Relaxed surfaces of Ba2MnGe2O7 (P-421m)

Miller indices refer to the conventional cell with roughly a = 8.6 Å, c = 5.6 Å. A slab's termination, or an adsorbate's site, needn't be the most stable one. Unless it was free, the lattice is the bulk crystal's, which may come from another functional.

A (101) slab (12 Ba, 12 Ge, 6 Mn and 42 O atoms), relaxed in r2SCAN:
72
Lattice="8.5082 0 0 0 10.1471 0 0 0 31.1603" pbc="T T F"
O 7.069 9.807 8.027
Ba 7.309 7.4 8.31
O 1.007 7.702 9.276
Ge 7.262 0.676 9.379
O 7.869 2.295 9.436
O 5.182 7.816 9.768
Mn 4.347 9.559 10.11
O 5.737 0.753 10.352
Ge 1.107 8.71 10.636
O 8.362 10.01 10.608
Ba 5.846 3.392 10.701
O 6.9 5.952 10.816
O 2.575 9.669 10.94
O 4.181 5.574 11.226
Ge 5.428 6.85 11.211
Ba 1.276 2.131 11.398
O 1.512 4.702 11.831
Mn 0.023 6.024 12.068
O 0.704 7.948 12.185
O 3.733 3.216 12.542
Ge 3.113 4.884 12.496
O 7.349 2.59 12.621
O 5.394 7.809 12.658
Ba 7.116 9.874 12.968
Ba 2.85 8.656 13.609
O 1.175 0.684 13.791
O 7.768 5.276 13.844
Ge 7.329 3.589 14.03
O 3.195 5.807 13.963
O 4.942 0.527 14.421
Mn 4.276 2.452 14.353
O 5.868 3.563 15.008
Ge 1.197 1.606 15.249
O 0.029 2.975 15.199
Ba 5.682 6.309 15.199
O 6.929 9.012 15.545
O 2.675 2.486 15.615
Ge 5.451 9.892 15.911
Ba 1.427 5.189 15.961
O 4.283 8.523 15.961
O 1.614 7.935 16.152
O 0.688 0.824 16.738
Mn 0.022 9.046 16.806
Ge 3.075 7.909 17.13
O 7.449 5.69 17.197
O 3.513 6.222 17.316
O 5.429 0.667 17.369
Ba 7.104 2.842 17.551
Ba 2.862 1.624 18.192
O 1.14 3.689 18.501
O 3.095 8.908 18.539
O 7.987 8.282 18.618
Ge 7.367 6.614 18.664
O 4.958 3.55 18.974
Mn 4.277 5.474 19.092
O 5.766 6.796 19.329
Ba 5.53 9.367 19.761
Ge 1.174 4.648 19.948
O 8.435 5.924 19.934
O 6.829 1.83 20.22
O 2.646 5.546 20.344
Ge 5.362 2.788 20.524
Ba 1.592 8.106 20.459
O 4.108 1.488 20.552
O 1.483 0.598 20.808
Mn 0.093 1.939 21.049
O 0.927 3.682 21.391
O 3.615 9.202 21.724
Ge 3.008 0.675 21.78
O 5.261 3.796 21.883
Ba 3.055 4.098 22.85
O 2.816 1.691 23.133

A (001) slab (8 Ba, 8 Ge, 4 Mn and 28 O atoms), relaxed in r2SCAN:
48
Lattice="8.5082 0 0 0 8.5082 0 0 0 26.7722" pbc="T T F"
Ba 2.898 1.358 8.301
Ba 5.61 7.15 8.301
O 5.332 1.077 9.145
O 3.176 7.431 9.145
O 0.819 1.539 9.631
O 2.715 3.436 9.632
O 5.793 5.072 9.632
O 7.689 6.969 9.631
O 0 4.254 9.652
Ge 1.137 3.117 10.374
Ge 7.371 5.391 10.374
Mn 0 0 10.635
Mn 4.254 4.254 10.638
Ge 5.448 1.193 10.874
Ge 3.06 7.315 10.874
O 4.254 0 11.526
O 6.913 0.686 11.683
O 4.942 2.658 11.684
O 3.566 5.85 11.684
O 1.595 7.822 11.683
O 1.132 3.12 12.106
O 7.376 5.388 12.106
Ba 2.844 1.41 13.418
Ba 7.098 2.844 13.355
Ba 1.41 5.664 13.355
Ba 5.664 7.098 13.418
O 5.388 1.132 14.666
O 3.12 7.376 14.666
O 0.686 1.595 15.089
O 2.658 3.566 15.089
O 5.85 4.942 15.089
O 7.822 6.913 15.089
O 0 4.254 15.246
Ge 1.193 3.06 15.898
Ge 7.315 5.448 15.898
Mn 0 0 16.137
Mn 4.254 4.254 16.134
Ge 5.391 1.137 16.398
Ge 3.117 7.371 16.398
O 4.254 0 17.12
O 6.969 0.819 17.142
O 5.072 2.715 17.14
O 3.436 5.793 17.14
O 1.539 7.689 17.142
O 1.077 3.176 17.627
O 7.431 5.332 17.627
Ba 7.15 2.898 18.471
Ba 1.358 5.61 18.471

A (201) slab (16 Ba, 16 Ge, 8 Mn and 56 O atoms), relaxed in r2SCAN with the first 52 atoms held:
96
Lattice="8.5082 0 0 0 13.9531 0 0 0 31.4123" pbc="T T F"
O 3.586 10.69 12.103
O 7.334 10.093 12.185
O 3.08 13.609 12.484
O 7.84 13.012 12.566
O 6.906 3.144 12.844
Ge 5.438 4.109 12.936
Ge 7.325 11.466 13.229
Ba 5.663 0.492 13.425
O 0.668 5.395 13.397
O 4.254 2.867 13.474
Ba 7.099 7.537 13.478
O 1.603 2.329 13.903
Mn 0 3.577 14.02
O 5.428 5.47 13.995
O 1.174 8.661 14.045
Mn 4.254 10.554 14.02
O 5.857 11.802 14.138
Ba 2.845 6.593 14.563
O 4.922 8.736 14.643
O 0 11.264 14.567
Ba 1.409 13.639 14.616
Ge 3.071 2.665 14.812
Ge 1.183 10.022 15.105
O 2.652 10.987 15.197
O 3.586 1.119 15.475
O 7.334 0.522 15.556
O 7.84 3.441 15.937
O 3.08 4.038 15.856
O 6.906 7.526 16.215
Ge 5.438 8.491 16.308
Ge 7.325 1.895 16.6
Ba 5.663 4.875 16.797
O 4.254 7.249 16.846
O 0.668 9.778 16.769
Ba 7.099 11.92 16.85
O 1.603 6.711 17.275
Mn 4.254 0.983 17.392
Mn 0 7.96 17.392
O 5.428 9.852 17.367
O 1.174 13.044 17.417
O 5.857 2.232 17.509
O 0 1.693 17.938
Ba 2.845 10.976 17.934
Ba 1.409 4.068 17.987
O 4.922 13.118 18.015
Ge 3.071 7.048 18.184
Ge 1.183 0.452 18.476
O 2.652 1.417 18.569
O 3.586 5.502 18.847
O 7.334 4.905 18.928
O 3.08 8.421 19.228
O 7.84 7.824 19.309
O 6.841 12.655 9.202
O 6.211 5.813 9.316
O 4.742 1.319 9.394
O 7.705 8.62 9.355
Ge 5.711 13.895 9.789
Ba 6.955 3.284 10.034
Ge 7.011 7.185 10.01
Ba 5.811 10.291 10.069
O 4.517 12.612 10.367
O 1.544 12.012 10.618
Mn 8.343 13.142 10.589
Mn 4.428 6.16 10.679
O 6.968 0.759 10.786
O 1.002 4.022 10.81
Ba 2.882 2.211 11.147
O 5.67 7.704 11.109
O 8.331 6.702 11.174
Ba 1.235 9.253 11.227
O 4.81 4.264 11.301
Ge 3.102 12.262 11.414
O 2.578 6.475 11.514
Ge 1.089 5.521 11.672
Ge 5.344 12.992 19.741
O 6.833 12.039 19.9
Ge 7.354 6.252 19.998
O 0.557 0.298 20.112
Ba 5.489 9.261 20.185
O 4.078 11.811 20.239
Ba 7.137 2.35 20.265
O 1.416 10.813 20.304
O 5.257 0.538 20.602
O 2.713 3.804 20.628
Mn 0.174 12.356 20.736
Mn 4.087 5.374 20.823
O 5.796 6.503 20.793
O 0.26 5.903 21.047
Ba 1.555 8.225 21.341
Ba 2.702 1.278 21.377
Ge 2.758 11.33 21.403
Ge 1.455 4.621 21.624
O 0.487 3.243 22.02
O 3.45 9.894 22.057
O 1.96 12.703 22.099
O 2.584 5.862 22.211

A (102) slab (16 Ba, 16 Ge, 8 Mn and 56 O atoms), relaxed in r2SCAN with the first 48 atoms held:
96
Lattice="8.5082 0 0 0 17.8922 0 0 0 29.3081" pbc="T T F"
O 4.922 5.612 12.168
Ba 1.409 17.763 12.288
O 5.428 13.085 12.417
Ge 7.325 8.663 12.545
Mn 4.254 7.464 12.682
O 6.906 3.725 12.781
O 7.84 10.313 12.872
O 4.254 3.141 13.144
O 3.08 10.852 13.142
O 1.603 2.454 13.194
Ba 7.099 15.083 13.159
Ge 1.183 6.412 13.276
Ge 5.438 4.469 13.403
O 7.334 0.029 13.536
O 0 7.741 13.534
O 5.857 8.427 13.485
Ba 2.845 13.691 13.52
O 3.586 0.568 13.807
O 2.652 7.156 13.898
Mn 0 3.418 13.997
Ge 3.071 2.218 14.134
O 1.174 15.689 14.262
Ba 5.663 11.01 14.391
O 0.668 5.27 14.511
O 4.922 15.412 14.798
Ba 1.409 9.672 14.917
O 5.428 4.993 15.046
Ge 7.325 0.572 15.174
Mn 4.254 17.264 15.311
O 6.906 13.526 15.41
O 7.84 2.222 15.501
O 3.08 2.76 15.772
Ba 7.099 6.991 15.788
O 1.603 12.255 15.823
O 4.254 12.941 15.774
Ge 1.183 16.213 15.905
Ge 5.438 14.27 16.032
O 5.857 0.335 16.114
Ba 2.845 5.599 16.149
O 7.334 9.83 16.166
O 0 17.541 16.164
O 3.586 10.369 16.436
O 2.652 16.956 16.527
Mn 0 13.218 16.626
Ge 3.071 12.019 16.764
O 1.174 7.597 16.891
Ba 5.663 2.918 17.02
O 0.668 15.07 17.14
Ba 7.271 13.795 8.174
O 6.945 16.227 8.464
O 1.05 14.042 9.037
O 5.052 13.737 9.609
Ba 1.337 8.107 10.013
Ge 7.232 16.904 10.001
O 7.088 12.065 10.171
Mn 4.386 15.396 10.35
O 7.776 0.608 10.404
O 4.441 11.083 10.551
Ge 1.146 14.594 10.634
O 1.599 10.48 10.66
Ba 7.145 5.48 10.844
Ge 5.498 12.481 10.772
O 7.403 8 10.941
O 8.414 15.881 10.96
O 5.741 16.661 11.017
O 2.604 15.461 11.196
O 3.4 8.588 11.268
Mn 0.08 11.591 11.409
Ge 3.155 10.333 11.489
O 1.022 5.987 11.601
O 0.76 13.458 11.934
Ba 5.785 1.215 11.966
Ba 1.531 1.575 17.342
O 5.015 7.224 17.375
O 5.276 14.695 17.707
Ge 7.409 10.349 17.819
Mn 4.335 9.091 17.899
O 7.654 12.094 18.04
O 6.858 5.22 18.112
O 1.488 4.021 18.29
O 4.16 4.801 18.348
O 3.149 12.681 18.367
Ge 1.244 8.201 18.536
Ba 2.891 15.202 18.464
O 5.853 10.202 18.648
Ge 5.401 6.088 18.674
O 0.189 9.601 18.756
O 3.522 2.182 18.904
Mn 0.133 5.286 18.958
O 2.835 8.616 19.137
Ge 2.978 3.778 19.306
Ba 5.591 12.575 19.295
O 0.797 6.946 19.7
O 5.304 6.64 20.272
O 2.69 4.455 20.843
Ba 3.016 6.886 21.134
